Relaxed structures: Fm-3m Li2S(111) on F-43m GaAs(111)A

4 cells of Li2S(111) on 4 of GaAs(111)A, with [1-10] along [10-1]; the film is strained by −0.2% and −0.2% in the plane and +0.2% along its normal. The learned potential PET-MAD placed the film on the substrate, for up to three pairs of terminations. DFT then relaxed up to 6 Å on each side of the interface, with the rest of the substrate held and the rest of the film rigid, and the same atoms of each slab alone.

The interface (28 As, 28 Ga, 48 Li and 24 S atoms), relaxed in r2SCAN+rVV10:
128
Lattice="7.9899 0 0 3.9949 6.9194 0 0 0 56" pbc="T T F"
Ga 7.988 0.003 7.529
As 3.997 2.302 8.395
As 7.989 2.205 8.82
As 5.909 5.815 8.809
As 10.079 5.814 8.815
Ga 3.997 0.145 9.477
Ga 2.13 3.381 9.472
Ga 5.86 3.387 9.476
Ga 4.004 6.919 10.037
As 5.996 3.461 12.005
As 9.984 3.462 12.002
As 7.991 6.913 12.004
As 3.994 6.918 12.34
Ga 1.998 1.153 12.893
Ga 5.992 1.153 12.893
Ga 3.995 4.613 12.893
Ga 7.99 4.613 12.893
As 1.998 1.153 15.34
As 5.992 1.153 15.34
As 3.995 4.613 15.34
As 7.99 4.613 15.34
Ga 3.995 2.307 16.155
Ga 7.99 2.307 16.155
Ga 5.992 5.766 16.155
Ga 9.987 5.766 16.155
As 3.995 2.307 18.601
As 7.99 2.307 18.601
As 5.992 5.766 18.601
As 9.987 5.766 18.601
Ga 0 0 19.417
Ga 3.995 0 19.417
Ga 1.998 3.46 19.417
Ga 5.992 3.46 19.417
As 0 0 21.863
As 3.995 0 21.863
As 1.998 3.46 21.863
As 5.992 3.46 21.863
Ga 1.998 1.153 22.679
Ga 5.992 1.153 22.679
Ga 3.995 4.613 22.679
Ga 7.99 4.613 22.679
As 1.985 1.146 25.119
As 6.001 1.151 25.116
As 3.997 4.622 25.116
As 7.996 4.617 25.14
Ga 3.992 2.305 25.876
Ga 7.987 2.309 25.959
Ga 5.992 5.763 25.958
Ga 9.995 5.772 25.963
As 3.982 2.299 28.338
As 7.977 2.089 28.407
As 5.801 5.861 28.407
As 10.213 5.897 28.412
Ga 6.086 3.512 28.89
Ga 9.874 3.532 28.882
Ga 7.996 6.786 28.883
Li 1.649 0.951 30.31
Li 6.323 0.959 30.34
Li 3.993 5.001 30.333
Li 7.987 4.61 30.736
S 6.001 3.463 31.401
S 9.974 3.466 31.4
S 7.99 6.904 31.4
S 3.994 6.918 31.705
Li 3.987 2.302 32.098
Li 7.989 2.265 32.298
Li 5.956 5.784 32.297
Li 10.017 5.781 32.298
Li 3.99 0.003 33.913
Li 1.998 3.453 33.914
Li 5.98 3.452 33.915
Li 11.979 6.916 34.014
S 3.988 2.302 34.697
S 7.983 2.322 34.76
S 6.003 5.752 34.759
S 9.963 5.752 34.76
Li 1.99 1.148 35.563
Li 5.985 1.148 35.563
Li 3.987 4.608 35.563
Li 7.982 4.608 35.563
Li 3.987 2.302 37.2
Li 7.982 2.302 37.2
Li 5.985 5.761 37.2
Li 9.98 5.761 37.2
S 1.99 1.148 38.018
S 5.985 1.148 38.018
S 3.987 4.608 38.018
S 7.982 4.608 38.018
Li 5.985 3.455 38.837
Li 9.98 3.455 38.837
Li 7.982 6.915 38.837
Li 11.977 6.915 38.837
Li 1.99 1.148 40.474
Li 5.985 1.148 40.474
Li 3.987 4.608 40.474
Li 7.982 4.608 40.474
S 5.985 3.455 41.293
S 9.98 3.455 41.293
S 7.982 6.915 41.293
S 11.977 6.915 41.293
Li 3.987 2.302 42.111
Li 7.982 2.302 42.111
Li 5.985 5.761 42.111
Li 9.98 5.761 42.111
Li 5.985 3.455 43.748
Li 9.98 3.455 43.748
Li 7.982 6.915 43.748
Li 11.977 6.915 43.748
S 3.985 2.301 44.549
S 7.98 2.301 44.549
S 5.983 5.761 44.549
S 9.978 5.761 44.549
Li 1.988 1.147 45.378
Li 5.983 1.147 45.378
Li 3.986 4.606 45.378
Li 7.981 4.606 45.378
Li 3.992 2.306 46.989
Li 7.987 2.306 46.989
Li 5.99 5.766 46.989
Li 9.985 5.766 46.989
S 1.991 1.149 47.844
S 5.986 1.149 47.844
S 3.989 4.609 47.844
S 7.984 4.609 47.844
Li 5.986 3.456 48.513
Li 9.981 3.456 48.513
Li 7.984 6.915 48.513
Li 11.979 6.915 48.513

The strained slab of Fm-3m Li2S(111) alone (48 Li and 24 S atoms), relaxed in r2SCAN+rVV10:
72
Lattice="7.9899 0 0 3.9949 6.9194 0 0 0 30.72" pbc="T T F"
Li 1.986 1.147 6.511
Li 5.979 1.147 6.509
Li 3.983 4.604 6.509
Li 7.978 4.606 6.51
S 5.982 3.453 7.172
S 9.977 3.453 7.173
S 7.98 6.913 7.173
S 11.974 6.913 7.174
Li 3.985 2.3 8.023
Li 7.98 2.299 8.019
Li 5.981 5.761 8.019
Li 9.979 5.761 8.02
Li 5.981 3.453 9.632
Li 9.976 3.453 9.632
Li 7.978 6.913 9.632
Li 11.974 6.913 9.63
S 3.984 2.3 10.459
S 7.979 2.3 10.46
S 5.982 5.76 10.46
S 9.977 5.76 10.46
Li 1.986 1.147 11.261
Li 5.981 1.147 11.261
Li 3.984 4.607 11.261
Li 7.979 4.607 11.261
Li 3.984 2.3 12.898
Li 7.979 2.3 12.898
Li 5.981 5.76 12.898
Li 9.976 5.76 12.898
S 1.986 1.147 13.716
S 5.981 1.147 13.716
S 3.984 4.607 13.716
S 7.979 4.607 13.716
Li 5.981 3.453 14.535
Li 9.976 3.453 14.535
Li 7.979 6.913 14.535
Li 11.974 6.913 14.535
Li 1.986 1.147 16.172
Li 5.981 1.147 16.172
Li 3.984 4.607 16.172
Li 7.979 4.607 16.172
S 5.981 3.453 16.991
S 9.976 3.453 16.991
S 7.979 6.913 16.991
S 11.974 6.913 16.991
Li 3.984 2.3 17.809
Li 7.979 2.3 17.809
Li 5.981 5.76 17.809
Li 9.976 5.76 17.809
Li 5.981 3.453 19.446
Li 9.976 3.453 19.446
Li 7.979 6.913 19.446
Li 11.974 6.913 19.446
S 3.982 2.3 20.247
S 7.977 2.3 20.247
S 5.979 5.76 20.247
S 9.974 5.76 20.247
Li 1.985 1.145 21.076
Li 5.98 1.145 21.076
Li 3.982 4.605 21.076
Li 7.977 4.605 21.076
Li 3.989 2.304 22.687
Li 7.984 2.304 22.687
Li 5.986 5.764 22.687
Li 9.981 5.764 22.687
S 1.988 1.147 23.542
S 5.983 1.147 23.542
S 3.985 4.607 23.542
S 7.98 4.607 23.542
Li 5.983 3.454 24.211
Li 9.978 3.454 24.211
Li 7.98 6.914 24.211
Li 11.975 6.914 24.211

The interface (28 As, 28 Ga, 48 Li and 24 S atoms), relaxed in r2SCAN+rVV10:
128
Lattice="7.9899 0 0 3.9949 6.9194 0 0 0 56" pbc="T T F"
As 4.051 2.331 7.206
As 7.944 2.33 7.208
As 5.997 5.704 7.203
Ga 0.418 0.232 8.305
Ga 3.59 0.231 8.302
Ga 2.004 2.982 8.302
Ga 5.997 3.459 8.283
As 5.994 3.458 10.737
As 9.989 3.481 10.711
As 8.008 6.909 10.714
As 11.969 6.908 10.714
Ga 1.998 1.155 11.539
Ga 5.993 1.17 11.535
Ga 4.011 4.605 11.536
Ga 7.975 4.605 11.535
As 1.998 1.153 13.993
As 5.992 1.153 13.993
As 3.995 4.613 13.993
As 7.99 4.613 13.993
Ga 3.995 2.307 14.808
Ga 7.99 2.307 14.808
Ga 5.992 5.766 14.808
Ga 9.987 5.766 14.808
As 3.995 2.307 17.255
As 7.99 2.307 17.255
As 5.992 5.766 17.255
As 9.987 5.766 17.255
Ga 0 0 18.07
Ga 3.995 0 18.07
Ga 1.998 3.46 18.07
Ga 5.992 3.46 18.07
As 0 0 20.517
As 3.995 0 20.517
As 1.998 3.46 20.517
As 5.992 3.46 20.517
Ga 1.998 1.153 21.332
Ga 5.992 1.153 21.332
Ga 3.995 4.613 21.332
Ga 7.99 4.613 21.332
As 1.998 1.153 23.778
As 5.992 1.153 23.778
As 3.995 4.613 23.778
As 7.99 4.613 23.778
Ga 7.99 2.307 24.52
Ga 3.996 2.31 24.589
Ga 9.991 5.763 24.585
Ga 5.981 5.756 24.692
As 8.321 2.461 26.886
As 3.991 2.363 27.042
As 10.047 5.704 27.034
As 5.912 5.686 27.303
Ga 8.009 6.912 27.343
Ga 7.867 0.235 27.781
Ga 6.171 3.17 27.786
Ga 2.15 3.533 28.426
As 7.273 1.81 29.67
Li 9.236 2.842 30.743
Li 4.526 2.521 30.898
Li 10.602 5.79 30.895
Li 6.643 5.924 30.994
S 6.505 1.24 31.815
S 2.668 1.313 31.819
S 4.656 4.787 31.764
S 8.638 4.811 31.864
Li 4.549 0.12 32.648
Li 0.664 0.2 32.566
Li 6.678 3.622 32.585
Li 2.694 3.655 32.714
Li 4.681 4.801 34.233
Li 2.659 1.337 34.264
Li 8.661 4.785 34.28
Li 6.666 1.336 34.351
S 0.664 0.181 35.077
S 4.668 0.184 35.099
S 2.675 3.64 35.116
S 6.66 3.631 35.086
Li 4.665 2.485 35.918
Li 8.66 2.485 35.918
Li 6.663 5.945 35.918
Li 10.658 5.945 35.918
Li 0.67 0.179 37.555
Li 4.665 0.179 37.555
Li 2.668 3.638 37.555
Li 6.663 3.638 37.555
S 4.665 2.485 38.374
S 8.66 2.485 38.374
S 6.663 5.945 38.374
S 10.658 5.945 38.374
Li 2.668 1.332 39.193
Li 6.663 1.332 39.193
Li 4.665 4.792 39.193
Li 8.66 4.792 39.193
Li 4.665 2.485 40.83
Li 8.66 2.485 40.83
Li 6.663 5.945 40.83
Li 10.658 5.945 40.83
S 2.668 1.332 41.648
S 6.663 1.332 41.648
S 4.665 4.792 41.648
S 8.66 4.792 41.648
Li 0.67 0.179 42.467
Li 4.665 0.179 42.467
Li 2.668 3.638 42.467
Li 6.663 3.638 42.467
Li 2.668 1.332 44.104
Li 6.663 1.332 44.104
Li 4.665 4.792 44.104
Li 8.66 4.792 44.104
S 0.668 0.178 44.904
S 4.663 0.178 44.904
S 2.666 3.638 44.904
S 6.661 3.638 44.904
Li 4.663 2.483 45.734
Li 8.658 2.483 45.734
Li 6.661 5.943 45.734
Li 10.656 5.943 45.734
Li 0.675 0.183 47.345
Li 4.67 0.183 47.345
Li 2.673 3.643 47.345
Li 6.667 3.643 47.345
S 4.667 2.486 48.2
S 8.662 2.486 48.2
S 6.664 5.946 48.2
S 10.659 5.946 48.2
Li 2.669 1.333 48.869
Li 6.664 1.333 48.869
Li 4.667 4.792 48.869
Li 8.662 4.792 48.869
